Relaxed structures: Pm-3m ScAl3(111) on P63/mmc LiNbO2(0001)

1 cell of ScAl3(111) on 4 of LiNbO2(0001), with [1-10] along [11-20]; the film is strained by +0.4% and +0.4% in the plane and +0.0% along its normal. The learned potential PET-MAD placed the film on the substrate, for up to three pairs of terminations. DFT then relaxed up to 6 Å on each side of the interface, with the rest of the substrate held and the rest of the film rigid, and the same atoms of each slab alone.

The interface (15 Al, 16 Li, 16 Nb, 32 O and 5 Sc atoms), relaxed in r2SCAN+rVV10:
84
Lattice="-5.7923 0 0 2.8962 -5.0163 0 0 0 46.08" pbc="T T F"
Li -2.852 -4.994 7.036
Li -4.3 -2.486 7.036
O -1.467 -4.193 7.943
O 1.478 -4.165 7.87
O -2.915 -1.685 7.943
O 0.03 -1.656 7.87
Nb -0.01 -3.351 9.194
Nb -1.458 -0.843 9.194
Nb -2.883 -3.339 9.256
Nb -4.331 -0.831 9.256
O 1.436 -4.187 10.533
O -0.012 -1.679 10.533
O -1.431 -4.172 10.568
O -2.88 -1.664 10.568
Li 0.013 -5.011 11.801
Li -1.435 -2.503 11.801
Li 1.448 -2.514 11.807
Li 0 -0.006 11.807
O -2.896 -3.344 13.071
O 0 -3.344 13.071
O -4.344 -0.836 13.071
O -1.448 -0.836 13.071
Nb -1.448 -4.18 14.395
Nb 1.448 -4.18 14.395
Nb -2.896 -1.672 14.395
Nb 0 -1.672 14.395
O -2.896 -3.344 15.719
O 0 -3.344 15.719
O -4.344 -0.836 15.719
O -1.448 -0.836 15.719
Li -1.448 -2.508 16.986
Li 1.448 -2.508 16.986
Li -2.896 0 16.986
Li 0 0 16.986
O -1.448 -4.18 18.254
O 1.448 -4.18 18.254
O -2.896 -1.672 18.254
O 0 -1.672 18.254
Nb -2.896 -3.344 19.578
Nb 0 -3.344 19.578
Nb -4.344 -0.836 19.578
Nb -1.448 -0.836 19.578
O -1.448 -4.18 20.902
O 1.448 -4.18 20.902
O -2.896 -1.672 20.902
O 0 -1.672 20.902
Li 0.006 -5.01 22.177
Li -1.443 -2.503 22.178
Li 1.438 -2.511 22.18
Li -0.01 -0.004 22.18
O -2.909 -3.348 23.424
O 0.006 -3.337 23.445
O -4.358 -0.841 23.429
O -1.442 -0.83 23.445
Nb -1.46 -4.183 24.734
Nb -2.908 -1.675 24.734
Nb 1.452 -4.173 24.777
Nb 0.003 -1.666 24.784
O -2.87 -3.326 26.001
O -4.315 -0.816 26.022
O -0.041 -3.362 26.06
O -1.486 -0.858 26.059
Li 0.014 -5.007 27.108
Li -1.504 -2.536 27.142
Al -3.248 -3.534 29.562
Al -0.376 -3.544 29.635
Al -1.819 -1.056 29.642
Sc -4.704 -1.04 29.653
Al -1.799 -4.35 31.989
Al -3.219 -1.885 31.986
Al -0.355 -1.871 32.006
Sc 1.103 -4.373 32.071
Sc -1.79 -2.703 34.386
Al 1.106 -2.703 34.386
Al -3.238 -0.195 34.386
Al -0.342 -0.195 34.386
Sc -4.688 -1.03 36.702
Al -3.229 -3.532 36.762
Al -0.355 -3.532 36.763
Al -1.791 -1.041 36.762
Sc 1.102 -4.375 39.076
Al -1.79 -4.351 39.154
Al -3.214 -1.881 39.161
Al -0.366 -1.879 39.153

The strained slab of Pm-3m ScAl3(111) alone (15 Al and 5 Sc atoms), relaxed in r2SCAN+rVV10:
20
Lattice="-5.7923 0 0 2.8962 -5.0163 0 0 0 23.04" pbc="T T F"
Al -3.225 -3.515 6.689
Al -0.377 -3.527 6.678
Al -1.811 -1.066 6.69
Sc -4.697 -1.033 6.849
Al -1.805 -4.353 9.132
Al -3.226 -1.882 9.132
Al -0.376 -1.878 9.132
Sc 1.091 -4.374 9.178
Sc -1.798 -2.707 11.517
Al 1.098 -2.707 11.517
Al -3.246 -0.199 11.517
Al -0.35 -0.199 11.517
Sc -4.696 -1.033 13.832
Al -3.237 -3.535 13.893
Al -0.364 -3.535 13.894
Al -1.799 -1.044 13.893
Sc 1.094 -4.378 16.206
Al -1.798 -4.354 16.284
Al -3.223 -1.884 16.292
Al -0.374 -1.882 16.284
